Relaxed structures: P-62m TaN(10-10) on R-3m Sr3V2O8(01-15)

4 cells of TaN(10-10) on 1 of Sr3V2O8(01-15), with [0001] along [2-1-10]; the film is strained by +0.9% and −4.0% in the plane and +0.7% along its normal. The learned potential PET-MAD placed the film on the substrate, for up to three pairs of terminations. DFT then relaxed up to 6 Å on each side of the interface, with the rest of the substrate held and the rest of the film rigid, and the same atoms of each slab alone.

The interface (36 N, 48 O, 18 Sr, 36 Ta and 12 V atoms), relaxed in r2SCAN+rVV10:
150
Lattice="5.5787 0 0 -2.7894 10.4826 0 0 0 44.8" pbc="T T F"
O -0.013 1.2 6.749
O 1.436 4.279 7.064
O 4.142 4.297 7.062
O 2.77 8.901 7.389
Sr 2.799 2.402 7.933
V 0.001 4.619 7.876
Sr 2.789 6.345 7.875
V -0.002 0.079 7.952
Sr 0.006 8.785 8.138
O 0.014 6.346 8.151
O 1.433 0.365 8.89
O 4.162 0.375 8.914
O -0.008 3.799 9.382
O 2.785 5.167 9.935
O -1.394 8.023 10.016
O 1.366 8.046 10.043
O 2.784 2.382 10.485
Sr 0.001 1.986 10.977
Sr -0.003 6.054 10.976
V 2.787 8.283 10.963
V 2.788 3.981 11.141
Sr -0.002 10.318 11.118
O 2.801 9.907 11.524
O 1.394 4.191 12.107
O 4.185 4.191 12.107
O 2.789 7.207 12.261
O 0 8.746 12.93
O 1.394 1.278 13.085
O 4.185 1.278 13.085
O 0 6.046 13.652
V 2.789 1.523 14.05
Sr 2.789 5.664 14.112
Sr 2.789 9.832 14.142
Sr 0 3.517 14.172
V 0 7.658 14.235
O 2.789 3.135 14.632
O -1.395 7.902 15.2
O 1.395 7.902 15.2
O 2.789 0.435 15.355
O 0 1.974 16.023
O 1.395 4.99 16.178
O 4.183 4.99 16.178
O 2.789 9.757 16.746
V 0 5.234 17.143
Sr 2.789 3.06 17.236
Sr 0 9.375 17.206
V 0 0.887 17.328
Sr 2.789 7.229 17.266
O 0 6.846 17.726
O 1.395 1.131 18.293
O 4.183 1.131 18.293
O 0 4.146 18.448
O 2.789 5.685 19.117
O 1.54 8.759 19.242
O -1.276 8.776 19.36
O 2.765 3.048 19.872
Sr 0.082 2.524 20.165
V 2.88 8.945 20.304
Sr 2.846 0.411 20.381
V 3.022 4.654 20.431
Sr 0.288 6.902 20.401
O 0.022 0.061 20.976
O -0.949 4.8 21.009
O 2.772 7.759 21.491
O 1.935 5.069 21.7
O 0.011 9.033 21.953
O 1.44 2.181 22.32
O 4.249 2.291 22.302
Sr 0.159 4.193 23.068
O -0.112 6.649 23.223
V 2.875 2.12 23.296
Sr 0.008 0.347 23.545
V -0.054 8.333 23.486
O 2.896 0.545 23.783
Sr 2.769 6.479 23.803
O -1.645 8.659 24.247
O 1.533 8.581 24.274
O 2.411 3.452 24.522
Ta 4.036 3.582 26.133
N 4.04 5.546 26.142
N 1.265 0.479 26.219
N 4.086 0.471 26.238
Ta 1.251 3.62 26.195
N 1.27 5.585 26.155
Ta -1.466 9.016 26.188
Ta 1.275 9.006 26.187
Ta -0.128 6.138 27.554
Ta 2.665 6.151 27.577
Ta -0.12 0.96 27.672
Ta 2.673 0.962 27.66
N 1.272 2.569 27.939
N 4.059 2.575 27.914
N -1.516 7.779 27.852
N 1.278 7.781 27.858
N 1.269 5.178 28.903
N 4.058 5.178 28.903
N -1.51 10.389 28.928
N 1.271 10.391 28.933
Ta -0.12 8.787 29.142
Ta 2.669 8.792 29.142
Ta -0.125 3.595 29.165
Ta 2.666 3.591 29.174
Ta 1.277 0.944 30.68
Ta 4.062 0.945 30.681
N 1.272 2.997 30.677
N 4.063 2.998 30.677
Ta -1.516 6.186 30.672
Ta 1.274 6.186 30.671
N -1.514 8.226 30.665
N 1.274 8.227 30.666
Ta -0.121 3.554 32.182
Ta 2.669 3.554 32.182
Ta -0.121 8.795 32.182
Ta 2.669 8.795 32.182
N 1.274 5.159 32.448
N 4.063 5.159 32.448
N -1.516 10.4 32.448
N 1.274 10.4 32.448
N 1.274 2.538 33.432
N 4.063 2.538 33.432
N -1.515 7.779 33.432
N 1.274 7.779 33.432
Ta -0.121 0.942 33.702
Ta 2.668 0.942 33.702
Ta -0.121 6.184 33.702
Ta 2.668 6.184 33.702
N 1.274 0.376 35.225
N 4.063 0.376 35.225
Ta 1.275 3.568 35.188
Ta 4.064 3.568 35.188
N 1.274 5.617 35.225
N 4.063 5.617 35.225
Ta -1.515 8.81 35.188
Ta 1.275 8.81 35.188
Ta -0.119 0.998 36.722
Ta 2.671 0.998 36.722
Ta -0.118 6.24 36.722
Ta 2.671 6.24 36.722
N 1.274 2.597 37.056
N 4.064 2.597 37.056
N -1.515 7.838 37.056
N 1.274 7.838 37.056
N 1.276 0.033 38.012
N 4.065 0.033 38.012
Ta -0.122 3.787 38.045
Ta 2.667 3.787 38.045
N 1.276 5.274 38.012
N 4.065 5.274 38.012
Ta -0.122 9.028 38.045
Ta 2.667 9.028 38.045

The strained slab of P-62m TaN(10-10) alone (36 N and 36 Ta atoms), relaxed in r2SCAN+rVV10:
72
Lattice="5.5787 0 0 -2.7894 10.4826 0 0 0 25.6" pbc="T T F"
Ta 1.347 3.744 6.864
Ta 4.137 3.744 6.864
Ta -1.442 8.986 6.864
Ta 1.347 8.986 6.864
N 1.346 0.415 6.951
N 4.135 0.415 6.951
N -1.444 5.655 6.951
N 1.346 5.655 6.951
Ta -0.048 1.003 8.338
Ta 2.741 1.003 8.338
Ta -0.048 6.244 8.337
Ta 2.741 6.244 8.337
N 1.347 2.656 8.578
N 4.136 2.656 8.578
N -1.442 7.897 8.577
N 1.347 7.897 8.577
N 1.346 0.009 9.65
N 4.135 0.009 9.65
N 1.346 5.25 9.65
N 4.135 5.25 9.65
Ta -0.049 3.654 9.874
Ta 2.741 3.654 9.874
Ta -0.049 8.895 9.874
Ta 2.741 8.895 9.874
Ta 1.347 1.029 11.399
Ta 4.136 1.029 11.399
N 1.346 3.075 11.387
N 4.136 3.075 11.387
Ta -1.442 6.271 11.399
Ta 1.347 6.271 11.399
N -1.443 8.317 11.386
N 1.346 8.317 11.386
Ta -0.049 3.639 12.9
Ta 2.741 3.639 12.9
Ta -0.049 8.88 12.9
Ta 2.741 8.88 12.9
N 1.345 0.002 13.166
N 4.135 0.002 13.166
N 1.345 5.244 13.166
N 4.135 5.244 13.166
N 1.346 2.623 14.15
N 4.135 2.623 14.15
N -1.443 7.864 14.15
N 1.346 7.864 14.15
Ta -0.049 1.027 14.42
Ta 2.74 1.027 14.42
Ta -0.049 6.268 14.42
Ta 2.74 6.268 14.42
N 1.346 0.46 15.943
N 4.135 0.46 15.943
Ta 1.347 3.653 15.906
Ta 4.136 3.653 15.906
N -1.444 5.702 15.943
N 1.346 5.702 15.943
Ta -1.443 8.894 15.906
Ta 1.347 8.894 15.906
Ta -0.047 1.083 17.439
Ta 2.743 1.083 17.439
Ta -0.047 6.324 17.439
Ta 2.743 6.324 17.439
N 1.346 2.682 17.774
N 4.136 2.682 17.774
N -1.443 7.923 17.774
N 1.346 7.923 17.774
N 1.348 0.118 18.73
N 4.137 0.118 18.73
N 1.348 5.359 18.73
N 4.137 5.359 18.73
Ta -0.05 3.871 18.763
Ta 2.739 3.871 18.763
Ta -0.05 9.113 18.763
Ta 2.739 9.113 18.763

The interface (36 N, 48 O, 18 Sr, 36 Ta and 12 V atoms), relaxed in r2SCAN+rVV10:
150
Lattice="5.5787 0 0 -2.7894 10.4826 0 0 0 44.8" pbc="T T F"
O -0.013 1.2 6.663
O 1.436 4.279 6.979
O 4.142 4.297 6.977
O 2.77 8.901 7.303
Sr 2.799 2.402 7.847
V 0.001 4.619 7.79
Sr 2.789 6.345 7.79
V -0.002 0.079 7.867
O 0.014 6.346 8.066
Sr 0.006 8.785 8.052
O 1.433 0.365 8.804
O 4.162 0.375 8.828
O -0.008 3.799 9.296
O 2.785 5.167 9.85
O -1.394 8.023 9.93
O 1.366 8.046 9.958
O 2.784 2.382 10.4
Sr 0.001 1.986 10.892
Sr -0.003 6.054 10.891
V 2.787 8.283 10.877
Sr -0.002 10.318 11.033
V 2.788 3.981 11.056
O 2.801 9.907 11.438
O 1.394 4.191 12.021
O 4.185 4.191 12.021
O 2.789 7.207 12.176
O 0 8.746 12.845
O 1.394 1.278 12.999
O 4.185 1.278 12.999
O 0 6.046 13.567
V 2.789 1.523 13.964
Sr 2.789 5.664 14.027
Sr 0 3.517 14.087
V 0 7.658 14.15
Sr 2.789 9.832 14.057
O 2.789 3.135 14.547
O -1.395 7.902 15.115
O 1.395 7.902 15.115
O 2.789 0.435 15.269
O 0 1.974 15.938
O 1.395 4.99 16.093
O 4.183 4.99 16.093
O 2.789 9.757 16.661
V 0 5.234 17.058
Sr 0 9.375 17.12
V 0 0.887 17.243
Sr 2.789 3.06 17.15
Sr 2.789 7.229 17.18
O 0 6.846 17.64
O 1.395 1.131 18.208
O 4.183 1.131 18.208
O 0 4.146 18.363
O 2.789 5.685 19.032
O 1.527 8.805 19.105
O -1.238 8.723 19.371
O 2.705 2.993 19.751
Sr 0.09 2.54 20.16
Sr 0.29 6.766 20.228
V 2.849 8.965 20.182
V 2.939 4.594 20.306
Sr 2.843 0.431 20.429
O 0.097 0.061 20.878
O -1.088 4.751 21
O 2.576 7.766 21.326
O 1.721 4.97 21.457
O 4.11 2.101 22.14
O 1.36 2.124 22.522
O 0.339 9.69 22.612
O -0.286 6.779 22.847
Sr 0.062 4.264 23.112
V 2.871 2.434 23.304
Sr 2.85 6.419 23.287
Sr 5.341 0.351 23.51
V -0.104 8.355 23.585
O 3.364 4.074 23.898
O -1.838 8.729 24.057
O 1.456 7.929 24.486
O 3.479 1.599 24.709
Ta 3.625 3.336 25.909
Ta -1.861 8.645 26.054
Ta 0.848 8.673 26.18
Ta 0.83 3.479 26.271
N -0.545 4.96 26.264
N 2.232 4.957 26.283
N 2.254 10.195 26.274
N -0.556 10.169 26.388
N -0.582 2.289 27.228
N 2.256 2.279 27.218
N 2.289 7.54 27.23
N -0.538 7.537 27.268
Ta 3.65 5.941 27.524
Ta 0.843 0.706 27.555
Ta 3.638 0.728 27.581
Ta 0.864 5.979 27.575
Ta -0.555 3.322 29.034
Ta 2.257 3.321 29.029
Ta 2.256 8.568 29.035
N 2.241 0.144 29.08
N 5.037 0.137 29.066
N -0.54 5.375 29.057
N 2.255 5.376 29.056
Ta -0.536 8.574 29.058
Ta 0.851 0.726 30.57
Ta 3.641 0.719 30.568
Ta 0.856 5.955 30.565
Ta 3.644 5.956 30.564
N -0.543 2.318 30.823
N 2.248 2.322 30.821
N -0.539 7.552 30.829
N 2.25 7.555 30.821
N -0.541 4.938 31.814
N 2.248 4.938 31.814
N -0.541 10.18 31.814
N 2.248 10.18 31.814
Ta 0.854 3.334 32.079
Ta 3.643 3.334 32.079
Ta -1.936 8.576 32.079
Ta 0.854 8.576 32.079
Ta 2.25 0.729 33.573
Ta 5.039 0.729 33.573
N -0.541 2.76 33.595
N 2.248 2.76 33.595
Ta -0.54 5.97 33.573
Ta 2.25 5.97 33.573
N -0.541 8.001 33.595
N 2.248 8.001 33.595
Ta 0.854 3.349 35.099
Ta 3.644 3.349 35.099
Ta -1.935 8.59 35.099
Ta 0.854 8.59 35.099
N -0.54 4.955 35.323
N 2.249 4.955 35.323
N -0.54 10.196 35.323
N 2.249 10.196 35.323
N -0.539 2.351 36.416
N 2.25 2.351 36.416
N -0.539 7.592 36.416
N 2.25 7.592 36.416
Ta 0.856 0.693 36.639
Ta 3.645 0.693 36.639
Ta 0.856 5.935 36.639
Ta 3.645 5.935 36.639
N 2.248 0.065 38.03
N 5.037 0.065 38.03
N -0.541 5.307 38.03
N 2.248 5.307 38.03
Ta -0.532 3.42 38.133
Ta 2.257 3.42 38.133
Ta -0.532 8.661 38.133
Ta 2.257 8.661 38.133

The strained slab of P-62m TaN(10-10) alone (36 N and 36 Ta atoms), relaxed in r2SCAN+rVV10:
72
Lattice="5.5787 0 0 -2.7894 10.4826 0 0 0 25.6" pbc="T T F"
Ta 0.85 3.455 6.806
Ta 3.639 3.455 6.806
Ta -1.94 8.696 6.806
Ta 0.849 8.696 6.806
N -0.544 4.948 6.944
N 2.245 4.948 6.944
N -0.544 10.19 6.944
N 2.245 10.19 6.944
N -0.545 2.28 7.846
N 2.245 2.28 7.846
N -0.545 7.522 7.846
N 2.245 7.522 7.846
Ta 0.851 0.723 8.191
Ta 3.64 0.723 8.191
Ta 0.851 5.965 8.191
Ta 3.64 5.965 8.191
N 2.244 0.121 9.693
N 5.034 0.121 9.693
Ta -0.544 3.314 9.664
Ta 2.245 3.314 9.664
N -0.545 5.363 9.693
N 2.244 5.363 9.693
Ta -0.544 8.556 9.664
Ta 2.245 8.556 9.664
Ta 0.85 0.707 11.199
Ta 3.639 0.707 11.199
Ta 0.85 5.949 11.199
Ta 3.639 5.949 11.199
N -0.544 2.306 11.449
N 2.245 2.306 11.449
N -0.545 7.547 11.449
N 2.245 7.547 11.449
N -0.545 4.928 12.444
N 2.245 4.928 12.444
N -0.545 10.169 12.444
N 2.245 10.169 12.444
Ta 0.85 3.323 12.708
Ta 3.639 3.323 12.708
Ta -1.939 8.565 12.708
Ta 0.85 8.565 12.708
Ta 2.246 0.718 14.203
Ta 5.035 0.718 14.203
N -0.545 2.749 14.225
N 2.244 2.749 14.225
Ta -0.543 5.96 14.203
Ta 2.246 5.96 14.203
N -0.545 7.99 14.225
N 2.244 7.99 14.225
Ta 0.851 3.338 15.729
Ta 3.64 3.338 15.729
Ta -1.939 8.579 15.729
Ta 0.851 8.579 15.729
N -0.544 4.944 15.952
N 2.245 4.944 15.952
N -0.544 10.185 15.952
N 2.245 10.185 15.952
N -0.543 2.34 17.046
N 2.247 2.34 17.046
N -0.543 7.581 17.046
N 2.247 7.581 17.046
Ta 0.852 0.682 17.268
Ta 3.641 0.682 17.268
Ta 0.852 5.924 17.268
Ta 3.641 5.924 17.268
N 2.244 0.054 18.66
N 5.033 0.054 18.66
N -0.545 5.296 18.66
N 2.244 5.296 18.66
Ta -0.536 3.409 18.762
Ta 2.253 3.409 18.762
Ta -0.536 8.65 18.762
Ta 2.253 8.65 18.762

The strained slab of P-62m TaN(10-10) alone (36 N and 36 Ta atoms), relaxed in r2SCAN+rVV10:
72
Lattice="5.5787 0 0 -2.7894 10.4826 0 0 0 25.6" pbc="T T F"
N 0.004 1.532 6.529
N 2.794 1.532 6.529
N 0.004 6.773 6.529
N 2.794 6.773 6.529
Ta 1.401 2.871 6.883
Ta 4.19 2.871 6.883
Ta -1.389 8.112 6.883
Ta 1.401 8.112 6.882
Ta 0.006 0.426 8.212
Ta 2.796 0.426 8.212
Ta 0.007 5.668 8.212
Ta 2.796 5.668 8.212
N 0.007 3.641 8.302
N 2.796 3.641 8.302
N 0.007 8.882 8.302
N 2.796 8.882 8.302
Ta 1.402 3.066 9.796
Ta 4.191 3.066 9.796
Ta -1.388 8.307 9.796
Ta 1.402 8.307 9.796
N 0.007 1.445 10.014
N 2.796 1.445 10.014
N 0.007 6.686 10.014
N 2.796 6.686 10.014
N 0.007 4.091 11.042
N 2.797 4.091 11.042
N 0.007 9.332 11.042
N 2.797 9.332 11.042
Ta 1.402 0.442 11.281
Ta 4.191 0.442 11.281
Ta -1.388 5.683 11.281
Ta 1.401 5.683 11.281
N 0.006 1.021 12.8
N 2.795 1.021 12.8
Ta 0.008 3.051 12.798
Ta 2.797 3.051 12.798
N 0.006 6.263 12.8
N 2.795 6.263 12.8
Ta 0.008 8.293 12.798
Ta 2.797 8.293 12.798
Ta 1.401 0.44 14.315
Ta 4.19 0.44 14.315
Ta -1.388 5.682 14.315
Ta 1.401 5.682 14.315
N 0.006 4.081 14.555
N 2.796 4.081 14.555
N 0.006 9.323 14.555
N 2.796 9.323 14.555
N 0.007 1.456 15.585
N 2.796 1.456 15.585
N 0.007 6.697 15.585
N 2.796 6.697 15.585
Ta 1.401 3.057 15.8
Ta 4.191 3.057 15.8
Ta -1.388 8.299 15.8
Ta 1.401 8.299 15.8
N 0.006 3.618 17.331
N 2.795 3.618 17.331
N 0.006 8.859 17.331
N 2.795 8.859 17.331
Ta 0.008 0.412 17.364
Ta 2.797 0.412 17.364
Ta 0.008 5.653 17.364
Ta 2.797 5.653 17.364
Ta 1.401 2.822 18.704
Ta 4.191 2.822 18.704
Ta -1.388 8.064 18.704
Ta 1.401 8.064 18.704
N 0.008 1.449 19.032
N 2.797 1.449 19.032
N 0.008 6.691 19.032
N 2.797 6.691 19.032
